Relaxed crystal structures

Zr6IrIn2 (P-62m), relaxed in r2SCAN:
{"group": "P-62m", "cell": {"a": 8.177, "c": 3.447}, "sites": [["Zr", "3f", 0.3928, 0, 0], ["Ir", "1a", 0, 0, 0], ["In", "2d", "1/3", "2/3", 0.5], ["Zr", "3g", 0.7485, 0, 0.5]]}

Zr6OsIn2 (P-62m), relaxed in r2SCAN:
{"group": "P-62m", "cell": {"a": 8.198, "c": 3.423}, "sites": [["Zr", "3f", 0.3875, 0, 0], ["Os", "1a", 0, 0, 0], ["In", "2d", "1/3", "2/3", 0.5], ["Zr", "3g", 0.7484, 0, 0.5]]}

Hf6CoIn2 (P-62m), relaxed in r2SCAN:
{"group": "P-62m", "cell": {"a": 8.014, "c": 3.357}, "sites": [["Hf", "3f", 0.3865, 0, 0], ["Co", "1a", 0, 0, 0], ["In", "2d", "1/3", "2/3", 0.5], ["Hf", "3g", 0.7604, 0, 0.5]]}

La6IrIn2 (P-62m), relaxed in r2SCAN:
{"group": "P-62m", "cell": {"a": 9.064, "c": 4.001}, "sites": [["La", "3f", 0.3982, 0, 0], ["Ir", "1a", 0, 0, 0], ["In", "2d", "1/3", "2/3", 0.5], ["La", "3g", 0.7634, 0, 0.5]]}

La6IrIn2 (P-62m), relaxed in PBEsol:
{"group": "P-62m", "cell": {"a": 8.949, "c": 3.862}, "sites": [["La", "3f", 0.395, 0, 0], ["Ir", "1a", 0, 0, 0], ["In", "2d", "1/3", "2/3", 0.5], ["La", "3g", 0.7588, 0, 0.5]]}

Hf3Ti3CoIn2 (P-62m), relaxed in r2SCAN:
{"group": "P-62m", "cell": {"a": 7.759, "c": 3.311}, "sites": [["Hf", "3f", 0.3771, 0, 0], ["Co", "1a", 0, 0, 0], ["In", "2d", "1/3", "2/3", 0.5], ["Ti", "3g", 0.7675, 0, 0.5]]}

Hf6FeIn2 (P-62m), relaxed in r2SCAN:
{"group": "P-62m", "cell": {"a": 8.039, "c": 3.354}, "sites": [["Hf", "3f", 0.3792, 0, 0], ["Fe", "1a", 0, 0, 0], ["In", "2d", "1/3", "2/3", 0.5], ["Hf", "3g", 0.7569, 0, 0.5]]}

Hf3Zr3CoIn2 (P-62m), relaxed in r2SCAN:
{"group": "P-62m", "cell": {"a": 8.05, "c": 3.402}, "sites": [["Zr", "3f", 0.3899, 0, 0], ["Co", "1a", 0, 0, 0], ["In", "2d", "1/3", "2/3", 0.5], ["Hf", "3g", 0.7633, 0, 0.5]]}

Hf3Zr3RhIn2 (P-62m), relaxed in r2SCAN:
{"group": "P-62m", "cell": {"a": 8.112, "c": 3.426}, "sites": [["Zr", "3f", 0.3946, 0, 0], ["Rh", "1a", 0, 0, 0], ["In", "2d", "1/3", "2/3", 0.5], ["Hf", "3g", 0.75, 0, 0.5]]}

Hf3Zr3RuIn2 (P-62m), relaxed in r2SCAN:
{"group": "P-62m", "cell": {"a": 8.142, "c": 3.399}, "sites": [["Zr", "3f", 0.3903, 0, 0], ["Ru", "1a", 0, 0, 0], ["In", "2d", "1/3", "2/3", 0.5], ["Hf", "3g", 0.7512, 0, 0.5]]}

CeRhIn (P-62m), relaxed in PBEsol:
{"group": "P-62m", "cell": {"a": 7.464, "c": 3.943}, "sites": [["Ce", "3f", 0.4122, 0, 0], ["Rh", "1a", 0, 0, 0], ["Rh", "2d", "1/3", "2/3", 0.5], ["In", "3g", 0.7483, 0, 0.5]]}

ThRhIn (P-62m), relaxed in PBEsol:
{"group": "P-62m", "cell": {"a": 7.542, "c": 4.004}, "sites": [["Th", "3f", 0.4125, 0, 0], ["Rh", "1a", 0, 0, 0], ["Rh", "2d", "1/3", "2/3", 0.5], ["In", "3g", 0.7516, 0, 0.5]]}

LaCuIn (P-62m), relaxed in PBEsol:
{"group": "P-62m", "cell": {"a": 7.422, "c": 4.257}, "sites": [["La", "3f", 0.418, 0, 0], ["Cu", "1a", 0, 0, 0], ["Cu", "2d", "1/3", "2/3", 0.5], ["In", "3g", 0.7576, 0, 0.5]]}

ScPdIn (P-62m), relaxed in r2SCAN:
{"group": "P-62m", "cell": {"a": 7.686, "c": 3.397}, "sites": [["Sc", "3f", 0.395, 0, 0], ["Pd", "1a", 0, 0, 0], ["Pd", "2d", "1/3", "2/3", 0.5], ["In", "3g", 0.7231, 0, 0.5]]}
